Relaxed structures from a DFT study of a vacancy of N next to interstitial H in AlN (P63mc)

They can include metastable forms, forms that only their symmetry keeps from distorting, and reference structures, such as a clean host or a free molecule. Many lattices were held, and may come from another functional. Learned potentials proposed many of the starting structures, and made any amorphous part.

A supercell with the defect (36 Al, 1 H and 35 N atoms, charge +2), relaxed in r2SCAN:
72
Lattice="-7.7678 -2.6908 -4.9789 7.7678 2.6908 -4.9789 4.6607 -8.0725 4.9789" pbc="T T T"
N -1.553 -0.894 -8.06
N 1.557 -0.896 -8.065
Al -0.001 -1.79 -7.477
N -1.568 -4.494 -5.573
N 1.533 -4.49 -5.577
N -3.108 -1.794 -5.577
N -0.002 -1.788 -5.576
N 3.105 -1.777 -5.581
N 4.657 0.898 -5.575
N 4.66 -4.485 -5.461
Al 4.661 -6.351 -5.023
Al 1.565 -6.28 -4.981
Al -3.109 -3.575 -4.975
Al -0.003 -3.569 -4.981
Al 3.045 -3.552 -5.022
Al -1.562 -0.912 -4.985
Al 1.553 -0.903 -4.982
Al 4.661 -0.888 -4.981
Al 6.211 1.781 -4.98
N -4.649 -6.286 -3.056
N -1.566 -6.285 -3.055
N 1.553 -6.277 -3.086
N 4.66 -6.304 -3.101
N 7.765 -6.276 -3.082
Al 4.659 -4.485 -3.055
N -3.107 -3.583 -3.086
N 0 -3.589 -3.085
N 3.083 -3.576 -3.1
N 6.234 -3.575 -3.099
N -1.552 -0.894 -3.091
N 1.556 -0.895 -3.087
N 4.661 -0.9 -3.083
N 7.768 -0.897 -3.085
Al 0.02 -7.192 -2.487
Al 3.1 -7.181 -2.5
Al 6.223 -7.177 -2.5
Al -4.657 -4.458 -2.488
Al -1.558 -4.457 -2.487
Al 1.545 -4.49 -2.498
Al 7.768 -4.495 -2.496
Al -3.106 -1.789 -2.495
Al -0.001 -1.79 -2.496
Al 3.11 -1.785 -2.5
Al 6.209 -1.784 -2.499
Al 9.299 -1.807 -2.486
Al 4.665 0.895 -2.497
Al -3.107 -7.175 -2.436
N -1.539 -9.875 -0.602
N 0.018 -7.177 -0.599
N 3.114 -7.158 -0.594
N 6.208 -7.157 -0.595
N -1.55 -4.471 -0.601
N 1.568 -4.488 -0.592
N 7.751 -4.488 -0.592
N 10.863 -4.498 -0.601
N 0.006 -1.791 -0.596
N 3.121 -1.807 -0.595
H 4.659 -4.483 -0.398
Al 0.008 -8.971 0
Al 1.556 -6.282 0.009
Al 7.778 -6.285 0.004
Al -1.492 -6.243 -0.042
Al -0.011 -3.573 -0.002
Al 1.548 -0.892 -0.003
Al 4.661 -6.436 0.076
Al 2.971 -3.508 0.076
Al 6.351 -3.506 0.077
N 1.548 -6.281 1.9
N 4.661 -6.264 1.923
N 7.771 -6.279 1.893
Al 3.086 -7.189 2.492
Al 6.239 -7.185 2.491

A supercell with the defect (36 Al, 1 H and 35 N atoms, charge +2), relaxed in HSE06:
72
Lattice="-7.7678 -2.6908 -4.9789 7.7678 2.6908 -4.9789 4.6607 -8.0725 4.9789" pbc="T T T"
N -1.552 -0.894 -8.061
N 1.557 -0.896 -8.066
Al 0 -1.79 -7.478
N -1.567 -4.493 -5.573
N 1.534 -4.49 -5.576
N -3.109 -1.795 -5.577
N -0.002 -1.787 -5.576
N 3.105 -1.779 -5.58
N 4.658 0.898 -5.575
N 4.659 -4.485 -5.472
Al 1.567 -6.28 -4.981
Al 4.661 -6.345 -5.022
Al -3.109 -3.575 -4.975
Al -0.002 -3.567 -4.981
Al 3.05 -3.555 -5.022
Al -1.563 -0.913 -4.985
Al 1.554 -0.904 -4.982
Al 4.66 -0.889 -4.981
Al 6.211 1.781 -4.981
N -4.65 -6.285 -3.058
N -1.565 -6.284 -3.058
N 1.553 -6.277 -3.086
N 4.66 -6.301 -3.098
N 7.765 -6.276 -3.081
N -3.107 -3.583 -3.086
N 0 -3.589 -3.086
N 3.085 -3.577 -3.098
N 6.232 -3.576 -3.096
N -1.552 -0.893 -3.091
N 1.555 -0.895 -3.087
N 4.661 -0.9 -3.083
N 7.768 -0.897 -3.085
Al 4.659 -4.485 -3.023
Al 0.019 -7.192 -2.486
Al 3.099 -7.182 -2.501
Al 6.224 -7.178 -2.501
Al -4.657 -4.458 -2.488
Al -1.558 -4.457 -2.487
Al 1.544 -4.49 -2.499
Al 7.769 -4.495 -2.497
Al -3.106 -1.789 -2.495
Al -0.001 -1.79 -2.496
Al 3.11 -1.784 -2.501
Al 6.21 -1.783 -2.5
Al 9.299 -1.807 -2.485
Al 4.665 0.895 -2.497
Al -3.107 -7.175 -2.441
N -1.54 -9.873 -0.601
N 0.017 -7.177 -0.598
N 3.112 -7.159 -0.595
N 6.209 -7.159 -0.595
N -1.551 -4.473 -0.6
N 1.567 -4.488 -0.593
N 7.752 -4.488 -0.592
N 10.865 -4.497 -0.6
N 0.006 -1.792 -0.596
N 3.12 -1.805 -0.595
H 4.658 -4.483 -0.421
Al 0.007 -8.971 -0.001
Al 1.555 -6.282 0.009
Al 7.779 -6.285 0.004
Al -1.498 -6.246 -0.041
Al -0.013 -3.574 -0.003
Al 1.547 -0.89 -0.004
Al 4.661 -6.445 0.076
Al 2.964 -3.505 0.076
Al 6.36 -3.501 0.078
N 1.549 -6.281 1.9
N 4.661 -6.264 1.92
N 7.771 -6.279 1.894
Al 3.087 -7.189 2.492
Al 6.239 -7.184 2.491

A supercell with the defect (36 Al, 1 H and 35 N atoms, charge +2), relaxed in PBEsol:
72
Lattice="-7.7678 -2.6908 -4.9789 7.7678 2.6908 -4.9789 4.6607 -8.0725 4.9789" pbc="T T T"
N -1.552 -0.895 -8.062
N 1.558 -0.898 -8.066
Al 0 -1.791 -7.479
N -1.568 -4.49 -5.575
N 1.536 -4.49 -5.574
N -3.108 -1.792 -5.578
N -0.002 -1.786 -5.578
N 3.107 -1.781 -5.579
N 4.659 0.897 -5.576
N 4.659 -4.485 -5.482
Al 1.566 -6.28 -4.982
Al 4.661 -6.335 -5.015
Al -3.109 -3.572 -4.976
Al -0.001 -3.568 -4.983
Al 3.058 -3.559 -5.015
Al -1.562 -0.91 -4.986
Al 1.554 -0.904 -4.983
Al 4.662 -0.89 -4.982
Al 6.213 1.782 -4.982
N -4.647 -6.287 -3.063
N -1.568 -6.285 -3.062
N 1.551 -6.278 -3.086
N 4.66 -6.302 -3.089
N 7.766 -6.277 -3.083
N -3.107 -3.583 -3.086
N -0.002 -3.589 -3.086
N 3.084 -3.576 -3.088
N 6.233 -3.576 -3.087
N -1.551 -0.892 -3.091
N 1.554 -0.894 -3.087
N 4.661 -0.899 -3.084
N 7.77 -0.897 -3.085
Al 4.659 -4.485 -2.958
Al 0.015 -7.192 -2.487
Al 3.096 -7.184 -2.501
Al 6.226 -7.181 -2.502
Al -4.656 -4.461 -2.489
Al -1.559 -4.46 -2.488
Al 1.54 -4.492 -2.5
Al 7.772 -4.496 -2.498
Al -3.104 -1.789 -2.496
Al -0.001 -1.791 -2.497
Al 3.109 -1.78 -2.502
Al 6.211 -1.779 -2.501
Al 9.302 -1.806 -2.486
Al 4.665 0.896 -2.499
Al -3.108 -7.175 -2.439
N -1.542 -9.872 -0.599
N 0.013 -7.177 -0.597
N 3.109 -7.159 -0.597
N 6.212 -7.16 -0.598
N -1.551 -4.476 -0.598
N 1.565 -4.491 -0.595
N 7.754 -4.491 -0.594
N 10.866 -4.496 -0.599
N 0.006 -1.793 -0.597
N 3.122 -1.801 -0.597
H 4.659 -4.483 -0.462
Al 0.006 -8.971 -0.002
Al -1.506 -6.252 -0.034
Al 1.553 -6.282 0.008
Al 7.78 -6.286 0.003
Al -0.012 -3.575 -0.004
Al 1.547 -0.891 -0.005
Al 4.661 -6.437 0.068
Al 2.971 -3.508 0.068
Al 6.353 -3.505 0.069
N 1.55 -6.28 1.901
N 4.661 -6.261 1.915
N 7.77 -6.279 1.894
Al 3.089 -7.187 2.491
Al 6.236 -7.183 2.49

A supercell with the defect (36 Al, 1 H and 35 N atoms, charge +2), relaxed in RPBE:
72
Lattice="-7.7678 -2.6908 -4.9789 7.7678 2.6908 -4.9789 4.6607 -8.0725 4.9789" pbc="T T T"
N -1.552 -0.895 -8.062
N 1.558 -0.898 -8.066
Al 0 -1.791 -7.479
N -1.57 -4.492 -5.576
N 1.537 -4.489 -5.574
N -3.108 -1.792 -5.578
N -0.003 -1.787 -5.578
N 3.106 -1.782 -5.578
N 4.66 0.897 -5.576
N 4.659 -4.485 -5.486
Al 1.564 -6.281 -4.983
Al 4.66 -6.333 -5.012
Al -3.108 -3.572 -4.975
Al -0.002 -3.57 -4.983
Al 3.06 -3.56 -5.012
Al -1.561 -0.908 -4.986
Al 1.553 -0.903 -4.984
Al 4.662 -0.89 -4.984
Al 6.214 1.782 -4.983
N -4.646 -6.288 -3.067
N -1.57 -6.286 -3.067
N 1.549 -6.278 -3.087
N 4.66 -6.301 -3.083
N 7.766 -6.278 -3.083
N -3.106 -3.583 -3.085
N -0.002 -3.59 -3.086
N 3.085 -3.577 -3.083
N 6.231 -3.577 -3.08
N -1.55 -0.892 -3.091
N 1.554 -0.893 -3.087
N 4.661 -0.898 -3.085
N 7.771 -0.897 -3.085
Al 4.658 -4.485 -2.94
Al 0.013 -7.191 -2.488
Al 3.094 -7.183 -2.502
Al 6.227 -7.181 -2.502
Al -4.655 -4.463 -2.49
Al -1.559 -4.462 -2.488
Al 1.54 -4.493 -2.5
Al 7.772 -4.497 -2.497
Al -3.104 -1.789 -2.496
Al -0.001 -1.791 -2.498
Al 3.11 -1.779 -2.502
Al 6.211 -1.778 -2.501
Al 9.304 -1.805 -2.487
Al 4.665 0.897 -2.499
Al -3.108 -7.175 -2.44
N -1.543 -9.872 -0.599
N 0.011 -7.176 -0.596
N 3.109 -7.156 -0.598
N 6.211 -7.157 -0.598
N -1.55 -4.477 -0.598
N 1.569 -4.492 -0.595
N 7.751 -4.492 -0.595
N 10.867 -4.495 -0.598
N 0.007 -1.794 -0.597
N 3.125 -1.803 -0.598
H 4.659 -4.483 -0.467
Al 0.006 -8.971 -0.003
Al -1.509 -6.253 -0.031
Al 1.552 -6.282 0.009
Al 7.78 -6.286 0.004
Al -0.009 -3.576 -0.004
Al 1.548 -0.892 -0.006
Al 4.661 -6.429 0.063
Al 2.978 -3.511 0.063
Al 6.346 -3.509 0.064
N 1.549 -6.28 1.901
N 4.661 -6.259 1.911
N 7.77 -6.279 1.894
Al 3.09 -7.186 2.49
Al 6.234 -7.182 2.489
